Relaxed surfaces of Co2TiGe (Fm-3m)

Miller indices refer to the conventional cell with roughly a = 5.8 Å. A slab's termination, or an adsorbate's site, needn't be the most stable one. Unless it was free, the lattice is the bulk crystal's, which may come from another functional.

A (331) slab (32 Co, 16 Ge and 16 Ti atoms, net moment 21.7 μB), relaxed in r2SCAN:
64
Lattice="4.1038 0 0 0 17.8881 0 0 0 25.3516" pbc="T T F"
Ti 0 17.809 7.499
Co 0 7.361 7.873
Co 2.052 16.396 7.915
Ge 2.052 6.026 8.043
Ge 0 15.035 7.953
Co 0 4.695 8.403
Co 2.052 13.75 8.469
Ti 2.052 3.225 8.652
Ti 0 12.282 8.669
Co 0 1.846 9.043
Co 2.052 10.854 9.096
Ge 2.052 0.509 9.264
Ge 0 9.434 9.253
Co 2.052 8.053 9.603
Co 0 16.958 9.688
Ti 0 6.61 10.021
Ti 2.052 15.536 10.074
Co 2.052 5.128 10.35
Co 0 14.094 10.36
Ge 0 3.767 10.656
Ge 2.052 12.704 10.677
Co 2.052 2.372 10.982
Co 0 11.317 10.993
Ti 0 0.943 11.343
Ti 2.052 9.879 11.325
Co 0 8.497 11.672
Co 2.052 17.443 11.678
Ge 2.052 7.069 11.982
Ge 0 15.994 12.03
Co 0 5.644 12.35
Co 2.052 14.577 12.38
Ti 2.052 4.249 12.678
Ti 0 13.169 12.674
Co 0 2.84 12.972
Co 2.052 11.773 13.001
Ge 2.052 1.424 13.322
Ge 0 10.348 13.369
Co 2.052 8.92 13.679
Co 0 17.862 13.674
Ti 0 7.538 14.027
Ti 2.052 16.474 14.009
Co 2.052 6.1 14.358
Co 0 15.045 14.37
Ge 0 4.714 14.675
Ge 2.052 13.65 14.695
Co 2.052 3.323 14.992
Co 0 12.289 15.002
Ti 0 1.881 15.278
Ti 2.052 10.807 15.33
Co 2.052 0.459 15.664
Co 0 9.365 15.749
Ge 2.052 7.984 16.099
Ge 0 16.908 16.088
Co 0 6.563 16.256
Co 2.052 15.571 16.308
Ti 2.052 5.135 16.682
Ti 0 14.192 16.699
Co 0 3.668 16.883
Co 2.052 12.722 16.949
Ge 0 11.391 17.309
Co 0 1.021 17.437
Ge 2.052 2.382 17.398
Co 2.052 10.056 17.479
Ti 2.052 17.497 17.853
